Relaxed structures from a DFT study of Ru(CH3NC(CH3)NCH2)(Me-amd)(CO)2 adsorbed on Al-terminated RuAl(100)

They can include metastable forms and reference structures, such as a clean host or a free molecule. Learned potentials proposed many of the starting structures, and made any amorphous part.

A slab (Al72C10H17N4O2Ru55), relaxed in rev-vdW-DF2 with the first 72 atoms held:
160
Lattice="12.6974 0 0 0 12.6974 0 0 0 27.5" pbc="T T F"
Al 0 0 6
Al 4.233 0 6
Al 8.465 0 6
Al 2.116 2.116 6
Al 6.349 2.116 6
Al 10.581 2.116 6
Al 0 4.233 6
Al 4.233 4.233 6
Al 8.465 4.233 6
Al 2.116 6.349 6
Al 6.349 6.349 6
Al 10.581 6.349 6
Al 0 8.465 6
Al 4.233 8.465 6
Al 8.465 8.465 6
Al 2.116 10.581 6
Al 6.349 10.581 6
Al 10.581 10.581 6
Ru 2.116 0 7.496
Ru 6.349 0 7.496
Ru 10.581 0 7.496
Ru 0 2.116 7.496
Ru 4.233 2.116 7.496
Ru 8.465 2.116 7.496
Ru 2.116 4.233 7.496
Ru 6.349 4.233 7.496
Ru 10.581 4.233 7.496
Ru 0 6.349 7.496
Ru 4.233 6.349 7.496
Ru 8.465 6.349 7.496
Ru 2.116 8.465 7.496
Ru 6.349 8.465 7.496
Ru 10.581 8.465 7.496
Ru 0 10.581 7.496
Ru 4.233 10.581 7.496
Ru 8.465 10.581 7.496
Al 0 0 8.993
Al 4.233 0 8.993
Al 8.465 0 8.993
Al 2.116 2.116 8.993
Al 6.349 2.116 8.993
Al 10.581 2.116 8.993
Al 0 4.233 8.993
Al 4.233 4.233 8.993
Al 8.465 4.233 8.993
Al 2.116 6.349 8.993
Al 6.349 6.349 8.993
Al 10.581 6.349 8.993
Al 0 8.465 8.993
Al 4.233 8.465 8.993
Al 8.465 8.465 8.993
Al 2.116 10.581 8.993
Al 6.349 10.581 8.993
Al 10.581 10.581 8.993
Ru 2.116 0 10.489
Ru 6.349 0 10.489
Ru 10.581 0 10.489
Ru 0 2.116 10.489
Ru 4.233 2.116 10.489
Ru 8.465 2.116 10.489
Ru 2.116 4.233 10.489
Ru 6.349 4.233 10.489
Ru 10.581 4.233 10.489
Ru 0 6.349 10.489
Ru 4.233 6.349 10.489
Ru 8.465 6.349 10.489
Ru 2.116 8.465 10.489
Ru 6.349 8.465 10.489
Ru 10.581 8.465 10.489
Ru 0 10.581 10.489
Ru 4.233 10.581 10.489
Ru 8.465 10.581 10.489
Al 10.579 10.567 11.95
Al 0.016 0 11.951
Al 8.462 0.029 11.982
Al 2.108 2.108 11.952
Al 6.361 2.117 11.984
Al 10.563 2.117 11.975
Al 4.251 4.238 11.972
Al 8.471 4.226 11.974
Al 12.682 4.236 11.957
Al 6.344 6.339 11.957
Al 10.578 6.332 11.984
Al 2.111 6.353 11.953
Al 4.228 8.472 11.956
Al 8.471 8.464 11.957
Al 12.695 8.46 11.951
Al 2.124 10.586 11.956
Al 6.343 10.59 11.954
Al 4.242 12.691 11.976
Ru 6.375 0.018 13.523
Ru 10.573 0.004 13.477
Ru 4.24 2.115 13.492
Ru 12.671 2.112 13.51
Ru 2.119 4.235 13.49
Ru 6.387 4.223 13.53
Ru 10.541 4.194 13.544
Ru 4.233 6.344 13.536
Ru 8.468 6.306 13.51
Ru 12.667 6.349 13.532
Ru 10.581 8.437 13.532
Ru 2.114 8.467 13.518
Ru 6.345 8.466 13.492
Ru 0.005 10.575 13.508
Ru 8.467 10.616 13.515
Ru 8.465 2.165 13.586
Ru 4.234 10.605 13.557
Ru 2.146 12.694 13.551
Al 12.684 0.001 14.737
Al 2.121 2.128 14.741
Al 12.682 4.226 14.732
Al 8.459 8.457 14.728
Al 6.36 10.596 14.747
Al 10.579 10.585 14.738
Al 2.097 6.341 14.754
Al 6.37 6.344 14.763
Al 4.238 8.466 14.768
Al 12.689 8.458 14.778
Al 2.116 10.579 14.783
Al 4.269 0.035 14.936
Al 6.33 2.122 14.915
Al 4.207 4.224 14.851
Al 8.502 0.06 14.962
Al 10.56 2.066 14.96
Al 10.55 6.307 14.961
Al 8.51 4.257 15.167
O 4.626 0.205 16.838
O 4.224 4.256 16.78
N 10.62 1.639 16.863
C 10.032 5.952 16.878
N 8.972 12.666 16.867
N 9.098 4.8 16.995
C 5.547 0.996 17.137
C 5.305 3.746 17.113
H 11.682 3.411 17.179
H 7.282 11.47 17.169
Ru 6.551 2.485 17.297
H 9.561 6.877 17.276
C 9.976 0.627 17.466
H 10.936 5.776 17.493
C 11.54 2.437 17.674
H 8.787 10.712 17.744
C 8.245 11.673 17.662
H 12.539 1.974 17.781
C 8.887 4.329 18.245
N 8.188 3.218 18.477
H 11.134 2.644 18.675
H 8.003 12.04 18.67
C 10.434 0.173 18.834
H 10.324 11.784 18.934
H 11.487 0.423 19.001
H 9.39 6.183 19.225
C 9.451 5.106 19.417
H 9.846 0.638 19.64
H 10.516 4.876 19.586
H 7.648 1.723 19.833
C 8.077 2.733 19.853
H 8.909 4.888 20.342
H 9.054 2.681 20.369
H 7.402 3.354 20.47

A slab (Al72C10H17N4O2Ru55), relaxed in rev-vdW-DF2 with the first 72 atoms held:
160
Lattice="12.6974 0 0 0 12.6974 0 0 0 27.5" pbc="T T F"
Al 0 0 6
Al 4.233 0 6
Al 8.465 0 6
Al 2.116 2.116 6
Al 6.349 2.116 6
Al 10.581 2.116 6
Al 0 4.233 6
Al 4.233 4.233 6
Al 8.465 4.233 6
Al 2.116 6.349 6
Al 6.349 6.349 6
Al 10.581 6.349 6
Al 0 8.465 6
Al 4.233 8.465 6
Al 8.465 8.465 6
Al 2.116 10.581 6
Al 6.349 10.581 6
Al 10.581 10.581 6
Ru 2.116 0 7.496
Ru 6.349 0 7.496
Ru 10.581 0 7.496
Ru 0 2.116 7.496
Ru 4.233 2.116 7.496
Ru 8.465 2.116 7.496
Ru 2.116 4.233 7.496
Ru 6.349 4.233 7.496
Ru 10.581 4.233 7.496
Ru 0 6.349 7.496
Ru 4.233 6.349 7.496
Ru 8.465 6.349 7.496
Ru 2.116 8.465 7.496
Ru 6.349 8.465 7.496
Ru 10.581 8.465 7.496
Ru 0 10.581 7.496
Ru 4.233 10.581 7.496
Ru 8.465 10.581 7.496
Al 0 0 8.993
Al 4.233 0 8.993
Al 8.465 0 8.993
Al 2.116 2.116 8.993
Al 6.349 2.116 8.993
Al 10.581 2.116 8.993
Al 0 4.233 8.993
Al 4.233 4.233 8.993
Al 8.465 4.233 8.993
Al 2.116 6.349 8.993
Al 6.349 6.349 8.993
Al 10.581 6.349 8.993
Al 0 8.465 8.993
Al 4.233 8.465 8.993
Al 8.465 8.465 8.993
Al 2.116 10.581 8.993
Al 6.349 10.581 8.993
Al 10.581 10.581 8.993
Ru 2.116 0 10.489
Ru 6.349 0 10.489
Ru 10.581 0 10.489
Ru 0 2.116 10.489
Ru 4.233 2.116 10.489
Ru 8.465 2.116 10.489
Ru 2.116 4.233 10.489
Ru 6.349 4.233 10.489
Ru 10.581 4.233 10.489
Ru 0 6.349 10.489
Ru 4.233 6.349 10.489
Ru 8.465 6.349 10.489
Ru 2.116 8.465 10.489
Ru 6.349 8.465 10.489
Ru 10.581 8.465 10.489
Ru 0 10.581 10.489
Ru 4.233 10.581 10.489
Ru 8.465 10.581 10.489
Al 2.119 10.582 11.95
Al 6.349 10.587 11.95
Al -0.001 0.003 11.954
Al 4.239 0 11.964
Al 8.468 0.024 11.981
Al 2.112 2.111 11.956
Al 6.355 2.121 11.98
Al 10.569 2.109 11.978
Al 4.253 4.233 11.962
Al 8.469 4.226 11.968
Al 12.688 4.233 11.955
Al 6.341 6.34 11.954
Al 10.582 6.336 11.979
Al 2.112 6.35 11.955
Al 0 8.459 11.951
Al 4.228 8.465 11.951
Al 8.47 8.473 11.956
Al 10.576 10.576 11.956
Ru 6.372 0.012 13.521
Ru 10.562 0.004 13.527
Ru 4.244 2.106 13.525
Ru 12.673 2.11 13.528
Ru 2.121 4.233 13.503
Ru 6.401 4.233 13.549
Ru 10.548 4.204 13.529
Ru 8.467 6.319 13.494
Ru 12.674 6.35 13.533
Ru 4.232 6.351 13.543
Ru 10.583 8.441 13.527
Ru 2.114 8.462 13.526
Ru 6.343 8.463 13.499
Ru 0.002 10.574 13.503
Ru 4.228 10.589 13.529
Ru 8.467 10.62 13.533
Ru 2.126 12.692 13.537
Ru 8.466 2.16 13.567
Al 12.676 4.231 14.729
Al 8.461 8.459 14.725
Al 6.35 10.589 14.733
Al 2.116 2.121 14.753
Al 4.253 4.219 14.752
Al 2.097 6.339 14.769
Al 6.377 6.349 14.769
Al 4.236 8.474 14.775
Al 12.687 8.46 14.777
Al 2.112 10.578 14.773
Al 10.584 10.572 14.754
Al 4.242 12.692 14.838
Al 12.685 12.691 14.751
Al 8.478 0.08 14.949
Al 6.358 2.133 14.885
Al 10.545 2.094 14.94
Al 10.553 6.311 14.939
Al 8.526 4.264 15.1
C 9.979 5.985 16.848
O 4.587 0.089 16.93
N 10.521 1.752 16.904
N 9.053 4.823 16.949
N 8.683 0.271 16.987
C 5.584 0.753 17.069
H 11.705 3.458 17.121
H 9.479 6.916 17.192
H 7.277 11.418 17.166
Ru 6.934 1.933 17.303
C 9.826 0.827 17.541
H 10.852 5.832 17.512
H 8.91 10.93 17.647
H 12.484 1.986 17.748
C 11.52 2.516 17.662
C 5.643 3.18 17.654
C 8.183 11.761 17.684
O 4.814 3.979 17.846
C 8.824 4.367 18.192
N 8.261 3.18 18.439
H 11.155 2.786 18.663
H 10.57 11.921 18.727
H 7.905 11.96 18.73
C 10.299 0.285 18.865
H 9.242 6.281 19.105
H 11.183 0.804 19.24
C 9.233 5.222 19.377
H 9.519 0.315 19.635
H 10.246 4.971 19.732
C 8.077 2.787 19.838
H 7.73 1.745 19.87
H 8.545 5.083 20.219
H 9.016 2.847 20.418
H 7.31 3.389 20.359

A slab (Al72C10H17N4O2Ru55), relaxed in rev-vdW-DF2 with the first 72 atoms held:
160
Lattice="12.6974 0 0 0 12.6974 0 0 0 27.5" pbc="T T F"
Al 0 0 6
Al 4.233 0 6
Al 8.465 0 6
Al 2.116 2.116 6
Al 6.349 2.116 6
Al 10.581 2.116 6
Al 0 4.233 6
Al 4.233 4.233 6
Al 8.465 4.233 6
Al 2.116 6.349 6
Al 6.349 6.349 6
Al 10.581 6.349 6
Al 0 8.465 6
Al 4.233 8.465 6
Al 8.465 8.465 6
Al 2.116 10.581 6
Al 6.349 10.581 6
Al 10.581 10.581 6
Ru 2.116 0 7.496
Ru 6.349 0 7.496
Ru 10.581 0 7.496
Ru 0 2.116 7.496
Ru 4.233 2.116 7.496
Ru 8.465 2.116 7.496
Ru 2.116 4.233 7.496
Ru 6.349 4.233 7.496
Ru 10.581 4.233 7.496
Ru 0 6.349 7.496
Ru 4.233 6.349 7.496
Ru 8.465 6.349 7.496
Ru 2.116 8.465 7.496
Ru 6.349 8.465 7.496
Ru 10.581 8.465 7.496
Ru 0 10.581 7.496
Ru 4.233 10.581 7.496
Ru 8.465 10.581 7.496
Al 0 0 8.993
Al 4.233 0 8.993
Al 8.465 0 8.993
Al 2.116 2.116 8.993
Al 6.349 2.116 8.993
Al 10.581 2.116 8.993
Al 0 4.233 8.993
Al 4.233 4.233 8.993
Al 8.465 4.233 8.993
Al 2.116 6.349 8.993
Al 6.349 6.349 8.993
Al 10.581 6.349 8.993
Al 0 8.465 8.993
Al 4.233 8.465 8.993
Al 8.465 8.465 8.993
Al 2.116 10.581 8.993
Al 6.349 10.581 8.993
Al 10.581 10.581 8.993
Ru 2.116 0 10.489
Ru 6.349 0 10.489
Ru 10.581 0 10.489
Ru 0 2.116 10.489
Ru 4.233 2.116 10.489
Ru 8.465 2.116 10.489
Ru 2.116 4.233 10.489
Ru 6.349 4.233 10.489
Ru 10.581 4.233 10.489
Ru 0 6.349 10.489
Ru 4.233 6.349 10.489
Ru 8.465 6.349 10.489
Ru 2.116 8.465 10.489
Ru 6.349 8.465 10.489
Ru 10.581 8.465 10.489
Ru 0 10.581 10.489
Ru 4.233 10.581 10.489
Ru 8.465 10.581 10.489
Al 10.584 2.113 11.95
Al 8.465 4.23 11.947
Al 10.578 6.342 11.946
Al 12.687 8.476 11.94
Al 4.234 0.029 11.962
Al 2.121 2.116 11.971
Al 6.343 2.099 11.964
Al 0.016 4.226 11.958
Al 4.224 4.261 11.991
Al 2.14 6.328 11.979
Al 6.326 6.345 11.981
Al 4.246 8.448 11.965
Al 8.459 8.474 11.951
Al 2.103 10.596 11.964
Al 6.362 10.574 11.974
Al 10.577 10.585 11.964
Al 0.004 12.695 11.96
Al 8.46 12.69 11.96
Ru 2.12 8.474 13.434
Ru 10.582 -0.001 13.526
Ru 0 2.114 13.522
Ru 8.467 2.113 13.512
Ru 4.236 2.152 13.544
Ru 6.335 4.236 13.504
Ru 10.586 4.224 13.527
Ru 0.008 6.347 13.485
Ru 8.454 6.34 13.501
Ru 6.339 8.445 13.513
Ru 10.578 8.46 13.498
Ru 4.229 10.593 13.45
Ru 2.148 4.254 13.577
Ru 4.228 6.39 13.619
Ru 0.02 10.583 13.552
Ru 8.436 10.584 13.568
Ru 2.115 12.661 13.557
Ru 6.351 12.657 13.567
Al 8.445 4.235 14.749
Al 10.585 6.351 14.747
Al 0.022 8.451 14.729
Al 8.45 8.452 14.733
Al 8.469 0.006 14.783
Al 2.118 2.11 14.76
Al 6.351 2.119 14.764
Al 10.582 2.114 14.777
Al 0.023 4.246 14.767
Al 10.583 10.568 14.761
Al 0.003 12.693 14.79
Al 4.23 12.691 14.757
Al 6.358 6.333 14.936
Al 2.086 6.411 14.91
Al 4.214 8.546 14.861
Al 6.271 10.483 14.947
Al 4.279 4.306 14.961
Al 2.149 10.5 14.983
N 3.938 9.087 16.739
N 4.441 4.691 16.937
N 6.485 5.92 16.855
H 8.222 7.079 16.943
C 2.639 9.88 16.888
N 6.046 10.143 16.92
C 1.942 6.555 17.023
Ru 3.85 6.835 17.09
H 2.655 3.635 17.161
H 8.007 10.83 17.175
H 1.873 9.267 17.389
C 4.952 9.676 17.498
H 2.83 10.757 17.532
C 5.546 5.254 17.576
C 7.533 6.573 17.636
C 3.576 3.802 17.739
O 1.037 6.414 17.796
C 7.114 10.647 17.79
H 4.061 2.826 17.912
H 8.139 5.865 18.226
H 7.111 7.335 18.32
H 6.83 11.596 18.276
H 7.381 9.922 18.575
H 3.274 4.252 18.695
H 6.673 4.01 18.88
C 3.828 6.961 18.93
C 5.905 4.801 18.971
C 4.728 9.89 18.973
H 4.826 10.957 19.233
H 3.737 9.54 19.272
H 5.058 4.392 19.523
H 6.33 5.612 19.57
H 5.478 9.346 19.566
O 3.767 6.998 20.099

A slab (Al72C10H17N4O2Ru55), relaxed in rev-vdW-DF2 with the first 72 atoms held:
160
Lattice="12.6974 0 0 0 12.6974 0 0 0 27.5" pbc="T T F"
Al 0 0 6
Al 4.233 0 6
Al 8.465 0 6
Al 2.116 2.116 6
Al 6.349 2.116 6
Al 10.581 2.116 6
Al 0 4.233 6
Al 4.233 4.233 6
Al 8.465 4.233 6
Al 2.116 6.349 6
Al 6.349 6.349 6
Al 10.581 6.349 6
Al 0 8.465 6
Al 4.233 8.465 6
Al 8.465 8.465 6
Al 2.116 10.581 6
Al 6.349 10.581 6
Al 10.581 10.581 6
Ru 2.116 0 7.496
Ru 6.349 0 7.496
Ru 10.581 0 7.496
Ru 0 2.116 7.496
Ru 4.233 2.116 7.496
Ru 8.465 2.116 7.496
Ru 2.116 4.233 7.496
Ru 6.349 4.233 7.496
Ru 10.581 4.233 7.496
Ru 0 6.349 7.496
Ru 4.233 6.349 7.496
Ru 8.465 6.349 7.496
Ru 2.116 8.465 7.496
Ru 6.349 8.465 7.496
Ru 10.581 8.465 7.496
Ru 0 10.581 7.496
Ru 4.233 10.581 7.496
Ru 8.465 10.581 7.496
Al 0 0 8.993
Al 4.233 0 8.993
Al 8.465 0 8.993
Al 2.116 2.116 8.993
Al 6.349 2.116 8.993
Al 10.581 2.116 8.993
Al 0 4.233 8.993
Al 4.233 4.233 8.993
Al 8.465 4.233 8.993
Al 2.116 6.349 8.993
Al 6.349 6.349 8.993
Al 10.581 6.349 8.993
Al 0 8.465 8.993
Al 4.233 8.465 8.993
Al 8.465 8.465 8.993
Al 2.116 10.581 8.993
Al 6.349 10.581 8.993
Al 10.581 10.581 8.993
Ru 2.116 0 10.489
Ru 6.349 0 10.489
Ru 10.581 0 10.489
Ru 0 2.116 10.489
Ru 4.233 2.116 10.489
Ru 8.465 2.116 10.489
Ru 2.116 4.233 10.489
Ru 6.349 4.233 10.489
Ru 10.581 4.233 10.489
Ru 0 6.349 10.489
Ru 4.233 6.349 10.489
Ru 8.465 6.349 10.489
Ru 2.116 8.465 10.489
Ru 6.349 8.465 10.489
Ru 10.581 8.465 10.489
Ru 0 10.581 10.489
Ru 4.233 10.581 10.489
Ru 8.465 10.581 10.489
Al 10.571 6.392 11.935
Al 0.003 8.46 11.944
Al 4.232 8.461 11.945
Al 6.349 10.584 11.944
Al 4.251 12.692 11.945
Al 8.503 0.007 11.986
Al 12.681 0.008 12.003
Al 2.087 2.126 11.976
Al 6.349 2.122 11.953
Al 10.596 2.097 11.993
Al 0.017 4.191 11.988
Al 4.226 4.234 11.961
Al 8.43 4.223 11.965
Al 2.121 6.335 11.952
Al 6.351 6.343 11.955
Al 8.464 8.453 11.952
Al 2.107 10.575 11.952
Al 10.586 10.627 11.984
Ru 10.552 4.284 13.397
Ru 4.223 2.11 13.496
Ru 8.459 2.103 13.533
Ru 6.358 4.236 13.548
Ru 4.227 6.348 13.516
Ru 12.695 6.325 13.486
Ru 2.12 8.454 13.515
Ru 6.346 8.464 13.505
Ru 10.579 8.511 13.507
Ru 4.241 10.568 13.515
Ru 8.477 10.597 13.482
Ru 12.667 10.552 13.534
Ru 2.138 12.695 13.482
Ru 6.389 12.692 13.521
Ru 10.604 0.046 13.642
Ru 12.684 2.099 13.627
Ru 2.094 4.218 13.567
Ru 8.458 6.317 13.556
Al 6.337 2.108 14.743
Al 10.589 6.377 14.72
Al 12.694 8.429 14.746
Al 8.468 8.48 14.733
Al 2.112 10.583 14.743
Al 6.38 10.58 14.748
Al 4.253 12.692 14.74
Al 4.224 4.222 14.76
Al 2.101 6.332 14.771
Al 6.337 6.356 14.77
Al 4.234 8.459 14.771
Al 2.154 2.099 14.872
Al 10.504 2.312 14.873
Al 0.1 12.559 14.903
Al 8.471 4.187 14.951
Al 12.655 4.244 14.96
Al 10.529 10.623 14.973
Al 8.514 12.672 14.979
Ru 11.994 1.23 16.673
N 10.746 3.173 16.663
C 11.84 4.202 16.831
O 2.194 1.924 16.917
N 8.57 3.912 16.943
N 10.062 10.508 16.873
N 8.476 12.239 16.891
C 1.008 1.627 16.98
H 11.368 5.195 17.04
H 11.731 9.277 17.139
H 7.429 1.323 17.184
H 6.558 4.438 17.187
C 9.692 3.494 17.495
C 9.098 11.208 17.49
C 7.599 0.374 17.717
H 12.493 3.968 17.69
C 10.79 9.511 17.663
C 7.443 4.256 17.812
H 10.235 8.56 17.772
H 6.608 12.616 17.898
C 11.688 0.157 18.176
H 7.652 5.17 18.392
H 7.205 3.446 18.521
H 8.056 0.62 18.69
H 11.064 9.892 18.656
C 8.679 10.812 18.886
C 9.879 3.443 18.986
H 8.812 9.736 19.044
H 7.625 11.053 19.065
H 10.894 3.105 19.221
O 11.648 12.234 19.171
H 9.164 2.733 19.433
H 9.694 4.422 19.458
H 9.283 11.336 19.645
